Relaxed surfaces of Hf7N8Rb (P-6m2)

Miller indices refer to the conventional cell with roughly a = 3.2 Å, c = 22.9 Å. A slab's termination, or an adsorbate's site, needn't be the most stable one. Unless it was free, the lattice is the bulk crystal's, which may come from another functional.

A (0001) slab (14 Hf, 16 N and 2 Rb atoms), relaxed in r2SCAN:
32
Lattice="3.2016 0 0 0 5.5454 0 0 0 38.6316" pbc="T T F"
Rb 0 0.072 8.096
N 1.601 4.64 10.229
N 0 1.818 10.278
Hf 1.601 0.927 11.243
Hf 0 3.68 11.156
N 1.601 2.778 12.662
N 0 5.528 12.679
Hf 0 1.846 14.015
Hf 1.601 4.615 14.005
N 1.601 2.769 15.419
N 0 5.541 15.423
Hf 1.601 0.921 16.638
Hf 0 3.693 16.636
N 0 1.845 17.923
N 1.601 4.617 17.923
Hf 1.601 2.769 19.316
Hf 0 5.542 19.316
N 0 1.844 20.709
N 1.601 4.618 20.708
Hf 1.601 0.92 21.996
Hf 0 3.694 21.993
N 1.601 2.769 23.209
N 0 5.542 23.213
Hf 0 1.842 24.626
Hf 1.601 4.619 24.617
N 0 0.005 25.97
N 1.601 2.755 25.953
Hf 0 3.7 27.388
Hf 1.601 0.907 27.476
N 0 1.867 28.403
N 1.601 4.591 28.354
Rb 1.601 2.845 30.536

A (10-12) slab (28 Hf, 32 N and 4 Rb atoms), relaxed in r2SCAN with the first 27 atoms held:
64
Lattice="3.2016 0 0 0 23.3982 0 0 0 28.8511" pbc="T T F"
N 1.601 7.286 12.253
N 0 19.852 12.464
N 1.601 1.811 12.82
Hf 0 6.1 12.915
N 0 14.303 13.013
Hf 1.601 18.392 13.059
N 0 22.564 13.126
N 1.601 11.732 13.337
N 1.601 4.496 13.475
N 0 16.987 13.668
Hf 0 2.957 14.051
Hf 1.601 15.403 14.233
Hf 1.601 0.188 14.327
Hf 0 12.479 14.471
Rb 1.601 9.071 14.591
Hf 0 20.77 14.591
N 0 6.628 14.946
N 1.601 19.195 15.158
N 0 1.154 15.514
Hf 1.601 5.443 15.609
N 1.601 13.646 15.707
Hf 0 17.734 15.753
N 1.601 21.907 15.82
N 0 11.075 16.031
N 0 3.838 16.169
N 1.601 16.33 16.362
Hf 1.601 2.3 16.745
N 1.601 13.077 8
Rb 1.601 10.252 8.27
Hf 0 13.663 8.982
N 0 7.838 9.538
Hf 0 21.998 9.468
N 1.601 20.476 9.741
Hf 1.601 6.827 10.203
N 1.601 23.195 10.432
N 1.601 14.938 10.48
Hf 0 19.132 10.481
N 0 12.334 10.602
N 0 5.012 10.885
N 1.601 17.699 10.983
Hf 1.601 3.729 11.429
Hf 0 15.976 11.455
Hf 0 0.871 11.566
Rb 0 9.753 11.661
Hf 1.601 13.055 11.687
Hf 1.601 21.429 11.959
Hf 0 14.775 16.896
Hf 0 22.879 16.966
Hf 1.601 12.014 17.086
Hf 1.601 20.092 17.345
N 1.601 5.841 17.746
Rb 0 8.164 17.817
N 0 18.516 17.854
N 1.601 0.494 18.193
Hf 0 4.543 18.165
Hf 1.601 17.04 18.34
N 0 12.987 18.394
N 0 21.288 18.482
N 1.601 3.149 19.007
N 0 15.691 19.101
Hf 0 1.677 19.314
Hf 1.601 14.162 19.383
Hf 1.601 22.428 19.689
N 0 0.019 20.55

A (10-12) slab (42 Hf, 48 N and 6 Rb atoms), relaxed in r2SCAN with the first 27 atoms held:
96
Lattice="3.2016 0 0 0 23.3982 0 0 0 34.2385" pbc="T T F"
N 0 6.628 14.946
N 1.601 19.195 15.158
N 0 1.154 15.514
Hf 1.601 5.443 15.609
N 1.601 13.646 15.707
Hf 0 17.734 15.753
N 1.601 21.907 15.82
N 0 11.075 16.031
N 0 3.838 16.169
N 1.601 16.33 16.362
Hf 1.601 2.3 16.745
Hf 0 14.746 16.927
Hf 0 22.929 17.02
Hf 1.601 11.822 17.165
Rb 0 8.413 17.285
Hf 1.601 20.113 17.285
N 1.601 5.971 17.64
N 0 18.537 17.852
N 1.601 0.497 18.207
Hf 0 4.786 18.302
N 0 12.988 18.401
Hf 1.601 17.077 18.447
N 0 21.25 18.513
N 1.601 10.417 18.725
N 1.601 3.181 18.862
N 0 15.673 19.056
Hf 0 1.643 19.438
N 1.601 13.045 7.98
Rb 1.601 10.229 8.162
Hf 0 13.644 8.958
N 0 7.805 9.453
Hf 0 21.992 9.504
N 1.601 20.471 9.783
Hf 1.601 6.802 10.131
N 1.601 14.929 10.454
Hf 0 19.123 10.537
N 1.601 23.197 10.451
N 0 12.334 10.588
N 0 5.018 10.877
N 1.601 17.685 11.001
Hf 0 15.96 11.434
Hf 1.601 3.75 11.457
Rb 0 9.759 11.55
Hf 0 0.864 11.601
Hf 1.601 13.055 11.672
Hf 1.601 21.426 11.986
N 1.601 7.3 12.163
N 0 19.83 12.513
N 1.601 1.819 12.848
Hf 0 6.179 12.898
N 0 14.313 12.991
Hf 1.601 18.318 13.112
N 0 22.602 13.134
N 1.601 11.729 13.329
N 1.601 4.518 13.454
N 0 16.953 13.657
Hf 0 2.928 14.075
Hf 1.601 15.388 14.239
Hf 1.601 0.215 14.328
Hf 0 12.477 14.428
Rb 1.601 9.141 14.476
Hf 0 20.766 14.612
Hf 1.601 14.098 19.608
Hf 1.601 22.248 19.662
Hf 0 11.158 19.833
Hf 0 19.454 19.975
Rb 1.601 7.744 20.187
N 0 5.324 20.388
N 1.601 17.895 20.544
N 0 23.232 20.848
Hf 1.601 4.144 20.991
N 1.601 12.311 21.096
Hf 0 16.476 21.087
N 1.601 20.58 21.189
N 0 2.538 21.564
N 0 9.811 21.565
N 1.601 15.057 21.735
Hf 1.601 0.935 22.071
Hf 0 13.499 22.275
Hf 0 21.568 22.32
Hf 1.601 10.769 22.53
Hf 1.601 18.801 22.717
N 1.601 4.515 23.151
N 0 17.237 23.209
Rb 0 6.812 23.357
Hf 0 3.207 23.544
N 1.601 22.559 23.551
Hf 1.601 15.778 23.702
N 0 11.75 23.837
N 0 19.98 23.852
N 1.601 1.808 24.361
N 0 14.452 24.478
Hf 0 0.341 24.661
Hf 1.601 12.933 24.789
Hf 1.601 21.107 25.054
N 0 22.102 25.914

A (10-11) slab (28 Hf, 32 N and 4 Rb atoms), relaxed in r2SCAN with the first 28 atoms held:
64
Lattice="3.2016 0 0 1.6008 22.9 0 0 0 28.6499" pbc="T T F"
N 1.601 0.602 11.97
Rb 3.202 10.611 12.26
Hf 1.601 4.476 12.443
Hf 1.601 19.351 12.395
N 3.202 15.285 12.83
N 1.601 8.227 12.9
Hf 3.202 1.758 13.043
N 3.202 18.028 13.165
N 1.601 12.77 13.455
Hf 3.202 21.893 13.636
Hf 3.202 7.128 13.697
Hf 1.601 16.521 13.912
N 1.601 2.858 14.108
N 1.601 5.601 14.442
N 1.601 20.395 14.385
Hf 3.202 13.646 14.492
N 3.202 0.267 14.723
Rb 1.601 10.275 15.012
Hf 3.202 19.015 15.147
Hf 3.202 4.141 15.195
N 1.601 14.95 15.583
N 3.202 7.892 15.653
Hf 1.601 1.423 15.795
N 1.601 17.692 15.917
N 3.202 12.435 16.207
Hf 1.601 6.792 16.45
Hf 1.601 21.557 16.389
Hf 3.202 16.186 16.664
N 1.601 13.486 7.999
Hf 3.202 22.52 8.396
Rb 1.601 10.675 8.733
Hf 3.202 14.165 8.91
N 1.601 21.038 8.873
N 3.202 0.948 9.214
Hf 3.202 19.764 9.743
N 3.202 8.481 10.178
N 1.601 15.609 10.246
Hf 1.601 1.969 10.366
N 1.601 18.413 10.412
N 3.202 13.024 10.676
Hf 1.601 7.531 10.942
Hf 1.601 22.213 10.939
Hf 3.202 16.754 11.09
N 3.202 3.119 11.346
N 3.202 20.723 11.628
Hf 1.601 13.874 11.656
N 3.202 5.86 11.866
N 3.202 2.492 16.878
Hf 1.601 13.484 17.149
N 3.202 20.032 17.12
N 3.202 5.268 17.22
N 3.202 22.832 17.45
Hf 1.601 18.632 17.792
Hf 1.601 3.738 17.917
Rb 3.202 9.74 18.348
N 3.202 14.601 18.344
Hf 3.202 1.098 18.451
N 1.601 7.416 18.536
N 3.202 17.378 18.717
Hf 3.202 6.176 19.105
Hf 1.601 15.889 19.187
N 1.601 2.072 19.641
N 1.601 4.828 20.003
Hf 3.202 3.381 20.476

A (10-10) slab (28 Hf, 32 N and 4 Rb atoms), relaxed in r2SCAN with the first 32 atoms held:
64
Lattice="3.2016 0 0 0 22.7316 0 0 0 27.915" pbc="T T F"
N 0 1.396 11.647
Hf 0 5.299 11.647
N 0 9.078 11.647
N 0 13.654 11.647
Hf 0 17.433 11.647
N 0 21.336 11.647
Hf 1.601 2.673 12.571
Hf 1.601 8.083 12.571
Hf 1.601 14.649 12.571
Hf 1.601 20.058 12.571
Hf 0 0 13.495
N 0 3.894 13.495
N 0 6.657 13.495
Rb 0 11.366 13.495
N 0 16.075 13.495
N 0 18.838 13.495
N 1.601 1.396 14.42
Hf 1.601 5.299 14.42
N 1.601 9.078 14.42
N 1.601 13.654 14.42
Hf 1.601 17.433 14.42
N 1.601 21.336 14.42
Hf 0 2.673 15.344
Hf 0 8.083 15.344
Hf 0 14.649 15.344
Hf 0 20.058 15.344
Hf 1.601 0 16.268
N 1.601 3.894 16.268
N 1.601 6.657 16.268
Rb 1.601 11.366 16.268
N 1.601 16.075 16.268
N 1.601 18.838 16.268
Rb 0 11.366 7.554
Hf 0 0 8.218
N 1.601 1.415 8.866
N 1.601 9.06 8.922
N 1.601 13.672 8.922
N 1.601 21.317 8.866
Hf 0 8.17 9.783
Hf 0 14.562 9.783
Hf 0 2.568 9.892
Hf 0 20.163 9.892
Rb 1.601 11.366 10.609
N 1.601 3.828 10.726
N 1.601 18.903 10.726
Hf 1.601 0 10.781
N 1.601 6.616 10.891
N 1.601 16.116 10.891
N 0 1.403 17.168
Hf 0 5.244 17.159
Hf 0 17.488 17.159
N 0 21.329 17.168
N 0 8.954 17.29
N 0 13.778 17.29
Hf 1.601 2.697 18.007
Hf 1.601 7.85 18.022
Hf 1.601 14.882 18.022
Hf 1.601 20.035 18.007
N 0 3.808 19.079
N 0 6.59 19.093
N 0 16.142 19.093
N 0 18.924 19.079
Hf 1.601 5.219 19.732
Hf 1.601 17.513 19.732

A (11-21) slab (49 Hf, 56 N and 7 Rb atoms), relaxed in r2SCAN with the first 40 atoms held:
112
Lattice="5.5454 0 0 2.7727 22.7879 0 0 0 26.9793" pbc="T T F"
N 4.621 1.055 11.515
Hf 0.924 2.329 11.605
N 2.773 3.547 11.691
Hf 4.621 4.948 11.789
N 2.773 6.303 11.885
Hf 6.47 7.725 11.985
N 4.621 8.718 12.055
Rb 2.773 11 12.216
N 4.621 13.283 12.376
Hf 6.47 14.275 12.446
N 2.773 15.698 12.546
Hf 4.621 17.052 12.642
N 2.773 18.454 12.741
Hf 6.47 19.671 12.826
N 4.621 20.946 12.916
Hf 2.773 22.338 13.014
N 1.848 0.943 13.112
Hf 3.697 2.217 13.202
N 5.545 3.434 13.288
Hf 1.848 4.836 13.386
N 5.545 6.19 13.482
Hf 3.697 7.613 13.582
N 1.848 8.605 13.652
Rb 5.545 10.888 13.813
N 1.848 13.17 13.973
Hf 3.697 14.163 14.043
N 5.545 15.585 14.143
Hf 7.394 16.94 14.239
N 5.545 18.342 14.337
Hf 3.697 19.559 14.423
N 7.394 20.833 14.513
Hf 5.545 22.226 14.611
N 4.621 0.83 14.709
Hf 0.924 2.104 14.799
N 2.773 3.322 14.884
Hf 4.621 4.723 14.983
N 2.773 6.078 15.079
Hf 0.924 7.501 15.179
N 4.621 8.493 15.249
Rb 2.773 10.775 15.409
Rb 3.56 11.302 7.665
N 5.208 18.665 8.187
Hf 3.68 20.052 8.19
N 7.402 21.189 8.297
Hf 5.95 22.649 8.302
N 4.682 1.273 8.475
Hf 0.944 2.469 8.493
N 2.707 3.72 8.627
Hf 4.193 5.195 8.666
N 4.79 8.9 8.749
N 2.722 6.54 8.876
Hf 6.482 7.812 8.891
N 4.831 13.585 9.052
Hf 6.556 14.602 9.377
N 2.748 15.923 9.514
Hf 4.377 17.303 9.535
Hf 6.427 19.757 9.521
N 2.786 18.747 9.607
N 4.633 21.139 9.685
N 1.854 1.173 9.875
Hf 2.799 22.546 9.865
Hf 3.711 2.438 9.986
N 5.571 3.64 9.995
Hf 1.827 5.058 10.239
N 5.535 6.442 10.185
Hf 3.75 7.972 10.234
Rb 5.676 11.13 10.299
N 1.818 8.815 10.374
Hf 3.792 14.291 10.648
N 1.86 13.41 10.704
N 5.592 15.777 10.838
Hf 7.425 17.126 11.109
N 5.536 18.53 11.129
Hf 3.692 19.819 11.313
N 7.393 21.04 11.338
Hf 5.565 22.444 11.394
N 4.619 13.079 15.62
Hf 6.47 14.06 15.617
N 2.737 15.489 15.7
Hf 4.572 16.818 15.796
N 2.796 18.257 15.946
Hf 6.423 19.363 16.091
N 4.65 20.707 16.163
Hf 2.816 22.108 16.166
N 1.856 0.729 16.346
Hf 3.713 1.985 16.412
Hf 1.829 4.622 16.533
N 5.572 3.185 16.572
N 5.536 5.985 16.783
Hf 3.753 7.509 16.95
N 1.82 8.364 16.925
Rb 5.685 10.667 17.341
N 1.83 13.009 17.284
Hf 7.41 16.718 17.35
Hf 3.759 13.847 17.398
N 5.516 15.344 17.391
N 7.441 20.594 17.531
N 5.485 18.077 17.552
Hf 3.629 19.39 17.556
N 4.691 0.633 17.748
Hf 5.949 22.004 17.719
Hf 0.945 1.822 17.903
N 2.71 3.074 17.938
Hf 4.195 4.535 18.109
N 2.724 5.901 18.092
Hf 0.938 7.164 18.253
N 4.793 8.228 18.546
Hf 6.489 14.025 18.739
N 2.715 15.42 18.779
Hf 4.415 16.623 18.789
N 4.796 12.95 18.9
Rb 3.531 10.462 19.929
